Relaxed structures: P-3m1 Ti2O(01-11) on P63mc GaN(10-10)

4 cells of Ti2O(01-11) on 4 of GaN(10-10), with [2-1-10] along [1-21-3]; the film is strained by +4.6% and −1.8% in the plane and −0.3% along its normal. The learned potential PET-MAD placed the film on the substrate, for up to three pairs of terminations. DFT then relaxed up to 6 Å on each side of the interface, with the rest of the substrate held and the rest of the film rigid, and the same atoms of each slab alone.

The interface (56 Ga, 56 N, 24 O and 48 Ti atoms), relaxed in r2SCAN+rVV10:
184
Lattice="3.1824 5.1828 0 -9.5471 5.1828 0 0 0 44.8" pbc="T T F"
N -3.182 3.224 6.944
N 0 3.224 6.944
N -6.364 8.407 6.944
N -3.182 8.407 6.944
Ga -6.366 5.015 7.208
Ga -3.184 5.015 7.208
Ga -0.001 5.015 7.208
Ga -6.366 10.198 7.208
Ga -4.772 2.605 7.749
Ga -1.59 2.605 7.749
Ga 1.593 2.605 7.749
Ga -4.772 7.788 7.749
N -7.957 5.841 7.823
N -4.774 5.841 7.823
N -1.592 5.841 7.823
N 1.591 5.841 7.823
N -4.773 3.223 9.669
N -1.59 3.223 9.669
N 1.592 3.223 9.669
Ga -7.957 5.163 9.723
Ga -4.774 5.163 9.723
Ga -1.592 5.163 9.723
Ga 1.59 5.163 9.723
N -4.773 8.406 9.669
N -0.002 0.646 10.587
Ga -3.181 2.606 10.577
Ga 0.001 2.606 10.577
N -6.367 5.829 10.587
N -3.184 5.829 10.587
N -0.002 5.829 10.587
Ga -6.364 7.788 10.577
Ga -3.181 7.788 10.577
Ga 0 0 12.425
N -3.182 3.23 12.425
N 0 3.23 12.425
Ga -6.365 5.183 12.425
Ga -3.182 5.183 12.425
Ga 0 5.183 12.425
N -6.365 8.413 12.425
N -3.182 8.413 12.425
Ga -4.774 2.591 13.344
Ga -1.591 2.591 13.344
Ga 1.591 2.591 13.344
N -7.956 5.822 13.344
N -4.774 5.822 13.344
N -1.591 5.822 13.344
N 1.591 5.822 13.344
Ga -4.774 7.774 13.344
N -4.774 3.23 15.181
N -1.591 3.23 15.181
N 1.591 3.23 15.181
Ga -7.956 5.183 15.181
Ga -4.774 5.183 15.181
Ga -1.591 5.183 15.181
Ga 1.591 5.183 15.181
N -4.774 8.413 15.181
N 0 0.639 16.1
Ga -3.182 2.591 16.1
Ga 0 2.591 16.1
N -6.365 5.822 16.1
N -3.182 5.822 16.1
N 0 5.822 16.1
Ga -6.365 7.774 16.1
Ga -3.182 7.774 16.1
Ga 0 0 17.937
N -3.182 3.23 17.937
N 0 3.23 17.937
Ga -6.365 5.183 17.937
Ga -3.182 5.183 17.937
Ga 0 5.183 17.937
N -6.365 8.413 17.937
N -3.182 8.413 17.937
Ga -4.774 2.591 18.856
Ga -1.591 2.591 18.856
Ga 1.591 2.591 18.856
N -7.956 5.822 18.856
N -4.774 5.822 18.856
N -1.591 5.822 18.856
N 1.591 5.822 18.856
Ga -4.774 7.774 18.856
N -4.784 3.23 20.677
N -1.589 3.227 20.701
N 1.595 3.256 20.671
Ga -7.95 5.185 20.698
Ga -4.779 5.179 20.692
Ga -1.597 5.178 20.696
Ga 1.602 5.207 20.708
N -4.768 8.417 20.675
N 0.02 0.674 21.621
Ga -3.207 2.583 21.575
Ga 0.032 2.618 21.593
N -6.357 5.825 21.627
N -3.19 5.802 21.624
N -0.013 5.824 21.619
Ga -6.368 7.777 21.565
Ga -3.186 7.754 21.591
N -6.38 8.481 23.341
N -3.24 3.194 23.423
N -3.2 8.394 23.402
N 0.044 3.318 23.451
Ga -9.489 5.238 23.484
Ga -6.356 5.171 23.474
Ga -3.236 5.155 23.471
Ga -0.02 5.259 23.491
Ga -1.58 2.621 24.117
N 1.615 5.929 24.314
Ga -4.858 7.802 24.303
Ga 1.662 2.73 24.441
N -7.896 5.88 24.408
N -4.757 5.745 24.482
N -1.663 5.707 24.466
Ga -1.675 7.784 24.481
Ti -1.223 0.757 26.324
Ti -5.187 4.758 26.342
O -1.642 2.935 26.36
Ti -1.962 5.063 26.402
Ti -7.776 6.15 26.39
Ti -3.726 7.315 26.527
Ti 0.36 3.412 26.643
O -7.134 4.205 26.708
O 0.005 5.485 26.663
O -5.771 6.654 26.758
Ti -6.077 8.681 26.756
Ti -3.604 2.382 26.873
Ti -1.431 2.798 28.658
Ti -6.93 4.053 28.721
Ti 0.243 5.371 28.724
Ti -5.372 6.636 28.725
O -1.875 4.832 28.779
O -7.473 6.08 28.836
O -5.876 8.717 28.821
Ti -0.028 0.413 28.928
O -3.503 2.219 28.858
Ti -3.962 4.315 28.926
Ti -2.443 6.839 28.945
Ti 1.564 2.934 28.974
Ti -3.184 2.105 30.909
Ti -1.581 4.686 30.916
Ti -7.164 5.968 30.933
Ti -5.588 8.571 30.911
O -3.72 4.134 31.047
O -9.295 5.423 31.042
O -2.121 6.722 31.046
O -7.692 8.016 31.071
Ti -0.266 2.296 31.216
Ti -5.835 3.592 31.216
Ti 1.325 4.888 31.216
Ti -4.244 6.183 31.216
Ti -3.409 3.958 33.161
Ti -8.978 5.254 33.161
Ti -1.818 6.549 33.161
Ti -7.387 7.845 33.161
O 0.029 2.119 33.311
O -5.54 3.414 33.311
O 1.62 4.71 33.311
O -3.949 6.006 33.311
Ti -2.099 1.574 33.443
Ti -0.508 4.166 33.443
Ti -6.077 5.461 33.443
Ti -4.486 8.053 33.443
Ti 0.314 1.962 35.396
Ti -5.255 3.257 35.396
Ti 1.905 4.553 35.396
Ti -3.664 5.849 35.396
O -1.768 1.417 35.511
O -0.177 4.009 35.511
O -5.746 5.305 35.511
O -4.155 7.896 35.511
Ti -2.285 3.474 35.683
Ti -7.855 4.77 35.683
Ti -0.694 6.066 35.683
Ti -6.263 7.361 35.683
Ti -1.664 1.359 37.553
Ti -0.072 3.95 37.553
Ti -5.642 5.246 37.553
Ti -4.05 7.837 37.553
Ti -4.107 2.825 37.808
Ti -2.516 5.416 37.808
Ti -8.085 6.712 37.808
Ti -6.494 9.303 37.808
O -2.133 3.414 37.914
O -7.703 4.71 37.914
O -0.542 6.005 37.914
O -6.111 7.301 37.914

The strained slab of P-3m1 Ti2O(01-11) alone (24 O and 48 Ti atoms), relaxed in r2SCAN+rVV10:
72
Lattice="3.1824 5.1828 0 -9.5471 5.1828 0 0 0 25.6" pbc="T T F"
O -1.583 2.862 7.048
O -7.152 4.158 7.048
O 0.008 5.454 7.048
O -5.561 6.749 7.048
Ti -1.173 0.833 7.153
Ti 0.418 3.424 7.153
Ti -5.151 4.72 7.153
Ti -3.56 7.311 7.153
Ti -3.603 2.308 7.417
Ti -2.012 4.899 7.417
Ti -7.581 6.195 7.417
Ti -5.99 8.786 7.417
Ti -1.402 2.802 9.275
Ti -6.971 4.098 9.275
Ti 0.189 5.393 9.275
Ti -5.38 6.689 9.275
O -3.485 2.262 9.457
O -1.894 4.853 9.457
O -7.463 6.149 9.457
O -5.872 8.74 9.457
Ti -0.035 0.435 9.586
Ti 1.556 3.026 9.586
Ti -4.013 4.322 9.586
Ti -2.422 6.913 9.586
Ti -3.182 2.118 11.526
Ti -1.591 4.709 11.526
Ti -7.16 6.005 11.526
Ti -5.569 8.596 11.526
O -3.718 4.158 11.676
O -9.287 5.454 11.676
O -2.127 6.749 11.676
O -7.696 8.045 11.676
Ti -0.269 2.324 11.829
Ti -5.839 3.62 11.829
Ti 1.322 4.915 11.829
Ti -4.247 6.211 11.829
Ti -3.412 3.986 13.774
Ti -8.982 5.281 13.774
Ti -1.821 6.577 13.774
Ti -7.39 7.873 13.774
O 0.025 2.146 13.924
O -5.544 3.442 13.924
O 1.617 4.738 13.924
O -3.952 6.033 13.924
Ti -2.102 1.602 14.056
Ti -0.511 4.193 14.056
Ti -6.08 5.489 14.056
Ti -4.489 8.08 14.056
Ti 0.311 1.989 16.009
Ti -5.258 3.285 16.009
Ti 1.902 4.58 16.009
Ti -3.667 5.876 16.009
O -1.771 1.445 16.124
O -0.18 4.036 16.124
O -5.749 5.332 16.124
O -4.158 7.923 16.124
Ti -2.289 3.502 16.296
Ti -7.858 4.797 16.296
Ti -0.698 6.093 16.296
Ti -6.267 7.389 16.296
Ti -1.667 1.386 18.166
Ti -0.076 3.978 18.166
Ti -5.645 5.273 18.166
Ti -4.054 7.865 18.166
Ti -4.111 2.852 18.421
Ti -2.519 5.444 18.421
Ti -8.088 6.739 18.421
Ti -6.497 9.331 18.421
O -2.137 3.442 18.527
O -7.706 4.737 18.527
O -0.546 6.033 18.527
O -6.115 7.329 18.527
